Relaxed structures: Fm-3m Pt(110) on R3m CsGeI3(11-20)

9 cells of Pt(110) on 2 of CsGeI3(11-20), with [1-1-4] along [1-102]; the film is strained by +2.8% and −0.1% in the plane and −1.4% along its normal. The learned potential PET-MAD placed the film on the substrate, for up to three pairs of terminations. DFT then relaxed up to 6 Å on each side of the interface, with the rest of the substrate held and the rest of the film rigid, and the same atoms of each slab alone.

The interface (Cs12Ge12I36Pt81), relaxed in r2SCAN+rVV10:
141
Lattice="0.2331 8.5009 0 -11.9106 0 0 0 0 50.4" pbc="T T F"
I -8.738 2.799 6.921
I -2.783 2.799 6.921
Ge -8.727 0.594 8.512
Ge -2.771 0.594 8.512
I -6.011 0.033 8.597
I -0.056 0.033 8.597
Cs -11.748 4.217 9.076
Cs -5.792 4.217 9.076
I -8.765 6.309 10.827
I -2.81 6.309 10.827
I -8.875 1.965 10.892
I -2.919 1.965 10.892
I -5.892 4.215 12.933
I 0.064 4.215 12.933
Ge -8.634 4.501 12.933
Ge -2.679 4.501 12.933
Cs -5.724 8.499 12.933
Cs 0.231 8.499 12.933
I -8.901 2.07 15.037
I -2.946 2.07 15.037
I -8.785 6.321 14.999
I -2.829 6.321 14.999
Ge -8.751 0.25 17.103
Ge -2.795 0.25 17.103
Cs -5.84 4.248 17.103
Cs 0.115 4.248 17.103
I -5.775 8.465 17.103
I 0.18 8.465 17.103
I -8.901 2.07 19.168
I -2.946 2.07 19.168
I -8.785 6.321 19.206
I -2.829 6.321 19.206
I -5.892 4.215 21.272
I 0.064 4.215 21.272
Ge -8.634 4.501 21.272
Ge -2.679 4.501 21.272
Cs -5.724 8.499 21.272
Cs 0.231 8.499 21.272
I -8.785 6.321 23.338
I -2.829 6.321 23.338
I -8.901 2.07 23.376
I -2.946 2.07 23.376
Ge -8.751 0.25 25.442
Ge -2.795 0.25 25.442
Cs -5.84 4.248 25.442
Cs 0.115 4.248 25.442
I -5.775 8.465 25.442
I 0.18 8.465 25.442
I -8.711 6.117 27.275
I -2.76 6.26 27.478
I -3.016 2.066 27.588
I -8.719 1.921 27.808
Cs -0.083 0.139 29.055
Cs -5.611 8.128 29.366
I -11.71 3.931 29.955
Ge -8.98 3.516 30.509
I -9.073 6.708 30.609
I -5.806 3.606 30.836
I -2.356 6.562 31.026
Ge -2.234 2.175 31.677
Pt -0.024 3.479 32.569
Pt -1.187 8.32 32.64
Pt -6.568 1.777 32.686
Pt -9.284 2.684 32.671
Pt -2.595 4.51 32.679
Pt -5.291 5.391 32.727
Pt -4.018 0.816 32.753
Pt -7.812 6.413 32.837
Pt -10.456 7.374 32.755
Pt -8.637 0.343 33.939
Pt -11.285 1.175 33.949
Pt -5.799 7.858 33.897
Pt -9.899 4.972 33.978
Pt -0.562 5.945 34.019
Pt -3.226 6.878 34.047
Pt -1.984 2.171 34.11
Pt -4.623 3.132 34.117
Pt -7.303 4.029 34.087
Pt 0.035 3.565 35.332
Pt -6.665 1.669 35.418
Pt -9.28 2.609 35.41
Pt -2.598 4.54 35.438
Pt -5.245 5.475 35.427
Pt -7.844 6.41 35.444
Pt -10.454 7.332 35.409
Pt -1.175 8.296 35.428
Pt -4.044 0.744 35.46
Pt -11.298 1.215 36.741
Pt -5.835 7.822 36.745
Pt -8.693 0.251 36.755
Pt -1.998 2.17 36.806
Pt -4.635 3.098 36.808
Pt -7.257 4.038 36.802
Pt -9.89 4.965 36.766
Pt -0.583 5.923 36.775
Pt -3.21 6.878 36.775
Pt -4.041 0.733 38.151
Pt -6.662 1.678 38.151
Pt -9.283 2.622 38.151
Pt 0.007 3.567 38.151
Pt -2.614 4.511 38.151
Pt -5.235 5.456 38.151
Pt -7.856 6.4 38.151
Pt -10.477 7.345 38.151
Pt -1.187 8.289 38.151
Pt -8.683 0.262 39.49
Pt -11.304 1.207 39.49
Pt -2.014 2.151 39.49
Pt -4.635 3.096 39.49
Pt -7.256 4.04 39.49
Pt -9.877 4.985 39.49
Pt -0.587 5.929 39.49
Pt -3.208 6.874 39.49
Pt -5.829 7.819 39.49
Pt -4.035 0.737 40.837
Pt -6.656 1.682 40.837
Pt -9.277 2.626 40.837
Pt 0.013 3.571 40.837
Pt -2.608 4.516 40.837
Pt -5.229 5.46 40.837
Pt -7.85 6.404 40.837
Pt -10.47 7.349 40.837
Pt -1.181 8.294 40.837
Pt -8.674 0.267 42.347
Pt -11.294 1.212 42.347
Pt -2.005 2.156 42.347
Pt -4.626 3.101 42.347
Pt -7.247 4.045 42.347
Pt -9.868 4.99 42.347
Pt -0.578 5.934 42.347
Pt -3.199 6.879 42.347
Pt -5.82 7.824 42.347
Pt -4.024 0.739 43.464
Pt -6.645 1.683 43.464
Pt -9.266 2.628 43.464
Pt 0.023 3.572 43.464
Pt -2.597 4.517 43.464
Pt -5.218 5.462 43.464
Pt -7.839 6.406 43.464
Pt -10.46 7.351 43.464
Pt -1.171 8.295 43.464

The strained slab of Fm-3m Pt(110) alone (Pt81), relaxed in r2SCAN+rVV10:
81
Lattice="0.2331 8.5009 0 -11.9106 0 0 0 0 24" pbc="T T F"
Pt -3.89 0.736 6.701
Pt -6.511 1.681 6.701
Pt -9.132 2.626 6.701
Pt -11.752 3.57 6.701
Pt -2.463 4.515 6.701
Pt -5.084 5.459 6.701
Pt -7.705 6.404 6.701
Pt -10.326 7.348 6.701
Pt -1.036 8.293 6.701
Pt -8.556 0.266 7.804
Pt -11.177 1.21 7.804
Pt -1.887 2.155 7.804
Pt -4.508 3.099 7.804
Pt -7.129 4.044 7.804
Pt -9.75 4.989 7.804
Pt -0.46 5.933 7.803
Pt -3.081 6.878 7.805
Pt -5.702 7.822 7.804
Pt -3.993 0.745 9.328
Pt -6.614 1.689 9.328
Pt -9.235 2.634 9.328
Pt 0.055 3.579 9.328
Pt -2.566 4.523 9.328
Pt -5.187 5.467 9.328
Pt -7.808 6.412 9.328
Pt -10.429 7.356 9.328
Pt -1.139 8.301 9.328
Pt -8.664 0.271 10.627
Pt -11.284 1.216 10.627
Pt -1.995 2.16 10.627
Pt -4.615 3.104 10.627
Pt -7.236 4.049 10.627
Pt -9.857 4.994 10.627
Pt -0.568 5.938 10.627
Pt -3.188 6.883 10.627
Pt -5.809 7.827 10.627
Pt -4.027 0.74 12.011
Pt -6.648 1.685 12.011
Pt -9.269 2.63 12.011
Pt 0.021 3.574 12.011
Pt -2.6 4.519 12.011
Pt -5.221 5.463 12.011
Pt -7.842 6.408 12.011
Pt -10.463 7.352 12.011
Pt -1.173 8.297 12.011
Pt -8.669 0.27 13.351
Pt -11.29 1.214 13.351
Pt -2 2.159 13.351
Pt -4.621 3.103 13.351
Pt -7.242 4.048 13.351
Pt -9.863 4.992 13.351
Pt -0.573 5.937 13.351
Pt -3.194 6.882 13.351
Pt -5.815 7.826 13.351
Pt -4.021 0.745 14.698
Pt -6.642 1.689 14.698
Pt -9.262 2.634 14.698
Pt 0.027 3.578 14.698
Pt -2.594 4.523 14.698
Pt -5.215 5.467 14.698
Pt -7.836 6.412 14.698
Pt -10.456 7.357 14.698
Pt -1.167 8.301 14.698
Pt -8.659 0.275 16.209
Pt -11.28 1.219 16.209
Pt -1.991 2.164 16.209
Pt -4.612 3.108 16.209
Pt -7.233 4.053 16.209
Pt -9.853 4.997 16.209
Pt -0.564 5.942 16.209
Pt -3.185 6.886 16.209
Pt -5.806 7.831 16.209
Pt -4.01 0.746 17.325
Pt -6.631 1.691 17.325
Pt -9.252 2.635 17.325
Pt 0.038 3.58 17.325
Pt -2.583 4.524 17.325
Pt -5.204 5.469 17.325
Pt -7.825 6.414 17.325
Pt -10.446 7.358 17.325
Pt -1.156 8.303 17.325
